Relaxed structures: Fm-3m K2SiF6(110) on Fm-3m BaO(100)

2 cells of K2SiF6(110) on 6 of BaO(100), with [001] along [011]; the film is strained by +4.7% and −1.3% in the plane and −0.6% along its normal. The learned potential PET-MAD placed the film on the substrate, for up to three pairs of terminations. DFT then relaxed up to 6 Å on each side of the interface, with the rest of the substrate held and the rest of the film rigid, and the same atoms of each slab alone.

The interface (42 Ba, 84 F, 28 K, 42 O and 14 Si atoms), relaxed in r2SCAN+rVV10:
210
Lattice="7.8013 0 0 0 11.702 0 0 0 51.84" pbc="T T F"
Ba -0.001 3.9 6.72
Ba 3.9 3.9 6.72
Ba -0.001 7.8 6.72
Ba 3.9 7.8 6.72
Ba -0.001 11.701 6.72
Ba 3.9 11.701 6.72
O 1.946 1.942 6.859
O 5.846 1.942 6.859
O 1.946 5.843 6.859
O 5.846 5.843 6.859
O 1.946 9.743 6.859
O 5.846 9.743 6.859
O 3.893 0.004 9.392
O 7.794 0.004 9.392
O 3.893 3.905 9.392
O 7.794 3.905 9.392
O 3.893 7.806 9.392
O 7.794 7.806 9.392
Ba 1.953 1.954 9.45
Ba 5.854 1.954 9.45
Ba 1.953 5.855 9.45
Ba 5.854 5.855 9.45
Ba 1.953 9.755 9.45
Ba 5.854 9.755 9.45
Ba 0 0 12.23
Ba 3.901 0 12.23
O 1.95 1.95 12.23
O 5.851 1.95 12.23
Ba 0 3.901 12.23
Ba 3.901 3.901 12.23
O 1.95 5.851 12.23
O 5.851 5.851 12.23
Ba 0 7.801 12.23
Ba 3.901 7.801 12.23
O 1.95 9.752 12.23
O 5.851 9.752 12.23
O 0 0 14.988
O 3.901 0 14.988
Ba 1.95 1.95 14.988
Ba 5.851 1.95 14.988
O 0 3.901 14.988
O 3.901 3.901 14.988
Ba 1.95 5.851 14.988
Ba 5.851 5.851 14.988
O 0 7.801 14.988
O 3.901 7.801 14.988
Ba 1.95 9.752 14.988
Ba 5.851 9.752 14.988
Ba 0 0 17.747
Ba 3.901 0 17.747
O 1.95 1.95 17.747
O 5.851 1.95 17.747
Ba 0 3.901 17.747
Ba 3.901 3.901 17.747
O 1.95 5.851 17.747
O 5.851 5.851 17.747
Ba 0 7.801 17.747
Ba 3.901 7.801 17.747
O 1.95 9.752 17.747
O 5.851 9.752 17.747
Ba 1.933 1.952 20.488
Ba 5.864 1.952 20.488
Ba 1.939 9.74 20.549
Ba 5.858 9.74 20.548
O 3.898 3.913 20.592
O 7.799 3.917 20.561
Ba 1.94 5.866 20.552
Ba 5.858 5.866 20.551
O 3.897 7.802 20.646
O 7.799 7.802 20.614
O 3.897 11.693 20.588
O 7.799 11.69 20.563
O 1.954 1.951 23.059
O 5.836 1.951 23.056
Ba 3.897 0.035 23.187
Ba 3.897 3.867 23.194
O 1.974 5.826 23.198
O 5.815 5.826 23.193
O 1.973 9.781 23.189
O 5.815 9.782 23.184
Ba 7.797 0.027 23.255
Ba 7.797 3.879 23.251
Ba 3.899 7.805 23.304
Ba 7.798 7.809 23.359
F 7.768 0.755 25.984
F 7.767 3.232 25.986
F 7.77 6.626 25.997
F 7.77 9.067 25.992
Si 7.766 1.993 27.137
K 1.805 4.956 27.051
K 5.932 4.957 27.054
K 1.804 10.738 27.061
K 5.932 10.738 27.064
F 1.651 1.994 27.164
F 6.08 1.992 27.161
F 1.658 7.849 27.187
F 6.075 7.849 27.181
Si 7.767 7.849 27.16
F 7.765 0.788 28.355
F 7.764 3.198 28.355
F 7.765 6.646 28.373
F 7.765 9.055 28.37
F 3.864 0.257 28.605
F 3.866 3.737 28.601
F 3.865 6.131 28.616
F 3.866 9.565 28.619
F 2.176 4.926 29.821
Si 3.864 4.926 29.817
F 5.552 4.929 29.823
F 2.176 10.767 29.825
Si 3.864 10.771 29.82
F 5.552 10.77 29.827
K 1.955 1.998 29.862
K 5.773 1.997 29.861
K 1.962 7.848 29.885
K 5.767 7.847 29.883
F 3.862 0.277 31.014
F 3.864 3.717 31.01
F 3.863 6.123 31.023
F 3.865 9.572 31.026
F 7.761 0.797 31.446
F 7.77 3.199 31.449
F 7.761 6.648 31.446
F 7.77 9.05 31.449
F 1.653 2.016 32.649
F 6.076 1.979 32.649
K 5.851 4.922 32.649
F 6.076 7.83 32.649
F 1.653 7.867 32.649
K 5.851 10.773 32.649
Si 7.765 1.997 32.651
K 1.875 4.923 32.652
Si 7.765 7.848 32.651
K 1.875 10.774 32.652
F 7.759 0.793 33.852
F 7.771 3.197 33.855
F 7.759 6.644 33.852
F 7.771 9.048 33.855
F 3.87 0.274 34.227
F 3.861 3.722 34.224
F 3.87 6.125 34.227
F 3.861 9.573 34.224
K 1.95 1.996 35.427
K 5.776 1.997 35.43
F 2.175 4.904 35.427
Si 3.864 4.922 35.429
F 5.553 4.941 35.427
K 1.95 7.847 35.427
K 5.776 7.848 35.43
F 2.175 10.756 35.427
Si 3.864 10.773 35.429
F 5.553 10.792 35.427
F 3.87 0.272 36.633
F 3.858 3.719 36.63
F 3.87 6.123 36.633
F 3.858 9.569 36.63
F 7.761 0.797 37.002
F 7.77 3.199 37.005
F 7.761 6.648 37.002
F 7.77 9.05 37.005
F 1.653 2.016 38.206
F 6.076 1.979 38.205
Si 7.765 1.997 38.207
K 1.875 4.923 38.208
K 5.851 4.922 38.205
F 6.076 7.83 38.205
Si 7.765 7.848 38.207
F 1.653 7.867 38.206
K 1.875 10.774 38.208
K 5.851 10.773 38.205
F 7.759 0.793 39.408
F 7.771 3.197 39.411
F 7.759 6.644 39.408
F 7.771 9.048 39.411
F 3.859 0.278 39.868
F 3.866 3.718 39.862
F 3.859 6.128 39.868
F 3.866 9.569 39.862
K 1.927 1.996 41.024
K 5.794 1.994 41.022
K 1.927 7.847 41.024
K 5.794 7.845 41.022
F 2.171 4.917 41.054
Si 3.862 4.92 41.055
F 5.552 4.926 41.053
F 2.171 10.768 41.054
Si 3.862 10.771 41.055
F 5.552 10.777 41.053
F 3.859 0.258 42.272
F 3.864 3.726 42.266
F 3.859 6.109 42.272
F 3.864 9.577 42.266
F 7.763 0.799 42.595
F 7.757 3.192 42.596
F 7.763 6.65 42.595
F 7.757 9.043 42.596
F 1.648 1.999 43.788
F 6.066 1.992 43.783
Si 7.758 1.995 43.84
K 1.747 4.918 43.76
K 5.967 4.921 43.755
F 1.648 7.85 43.788
F 6.066 7.843 43.783
Si 7.758 7.846 43.84
K 1.747 10.769 43.76
K 5.967 10.772 43.755
F 7.757 0.759 44.974
F 7.753 3.228 44.976
F 7.757 6.61 44.974
F 7.753 9.079 44.976

The strained slab of Fm-3m K2SiF6(110) alone (84 F, 28 K and 14 Si atoms), relaxed in r2SCAN+rVV10:
126
Lattice="7.8013 0 0 0 11.702 0 0 0 33.6" pbc="T T F"
F 7.748 0.769 7.281
F 7.743 3.238 7.28
F 7.748 6.62 7.281
F 7.743 9.089 7.28
Si 7.747 2.004 8.412
Si 7.746 7.855 8.412
F 1.637 2.009 8.469
F 6.055 1.999 8.473
K 1.733 4.928 8.482
K 5.959 4.93 8.482
F 1.637 7.859 8.47
F 6.054 7.85 8.473
K 1.733 10.778 8.482
K 5.959 10.781 8.482
F 7.751 0.804 9.66
F 7.745 3.203 9.66
F 7.75 6.655 9.66
F 7.745 9.054 9.66
F 3.845 0.272 9.973
F 3.852 3.734 9.975
F 3.846 6.123 9.973
F 3.852 9.584 9.975
K 1.922 2.005 11.205
K 5.776 2.003 11.208
F 2.158 4.925 11.189
Si 3.849 4.929 11.185
F 5.54 4.933 11.188
K 1.922 7.856 11.205
K 5.776 7.853 11.207
F 2.158 10.775 11.189
Si 3.849 10.78 11.185
F 5.54 10.786 11.188
F 3.845 0.283 12.379
F 3.853 3.726 12.38
F 3.846 6.134 12.379
F 3.853 9.578 12.381
F 7.749 0.805 12.817
F 7.759 3.207 12.82
F 7.749 6.656 12.817
F 7.759 9.058 12.82
F 1.641 2.024 14.021
F 6.064 1.987 14.02
Si 7.753 2.005 14.022
K 1.864 4.931 14.024
K 5.839 4.93 14.02
F 6.064 7.838 14.02
F 1.641 7.875 14.021
Si 7.753 7.856 14.022
K 1.864 10.781 14.024
K 5.839 10.78 14.02
F 7.747 0.801 15.223
F 7.759 3.205 15.227
F 7.747 6.652 15.223
F 7.759 9.056 15.227
F 3.858 0.281 15.598
F 3.849 3.73 15.595
F 3.858 6.132 15.598
F 3.849 9.581 15.595
K 1.938 2.004 16.799
K 5.764 2.005 16.802
F 2.163 4.912 16.798
Si 3.853 4.93 16.8
F 5.542 4.949 16.799
K 1.938 7.855 16.799
K 5.764 7.856 16.802
F 2.163 10.763 16.798
Si 3.853 10.781 16.8
F 5.542 10.8 16.799
F 3.859 0.28 18.005
F 3.847 3.726 18.001
F 3.859 6.131 18.005
F 3.847 9.577 18.001
F 7.749 0.805 18.373
F 7.759 3.207 18.376
F 7.749 6.656 18.373
F 7.759 9.058 18.376
F 1.641 2.024 19.577
F 6.064 1.987 19.576
Si 7.753 2.005 19.578
K 1.864 4.931 19.58
K 5.839 4.93 19.576
F 6.064 7.838 19.576
F 1.641 7.875 19.577
Si 7.753 7.856 19.578
K 1.864 10.781 19.58
K 5.839 10.78 19.576
F 7.747 0.801 20.779
F 7.759 3.205 20.783
F 7.747 6.652 20.779
F 7.759 9.056 20.783
F 3.848 0.285 21.239
F 3.854 3.726 21.234
F 3.848 6.136 21.239
F 3.854 9.577 21.234
K 1.915 2.003 22.395
K 5.782 2.002 22.393
F 2.159 4.924 22.425
Si 3.851 4.928 22.427
F 5.54 4.933 22.424
K 1.915 7.854 22.395
K 5.782 7.853 22.393
F 2.159 10.775 22.425
Si 3.851 10.779 22.427
F 5.54 10.784 22.424
F 3.847 0.266 23.643
F 3.853 3.734 23.637
F 3.847 6.117 23.643
F 3.853 9.585 23.637
F 7.751 0.807 23.966
F 7.745 3.2 23.968
F 7.751 6.658 23.966
F 7.745 9.051 23.968
K 1.736 4.926 25.131
K 5.955 4.928 25.126
K 1.736 10.777 25.131
K 5.955 10.779 25.126
F 1.636 2.007 25.16
F 6.054 2 25.154
Si 7.746 2.002 25.211
F 1.636 7.858 25.16
F 6.054 7.851 25.154
Si 7.746 7.854 25.211
F 7.745 0.767 26.345
F 7.742 3.236 26.347
F 7.745 6.618 26.345
F 7.742 9.087 26.347
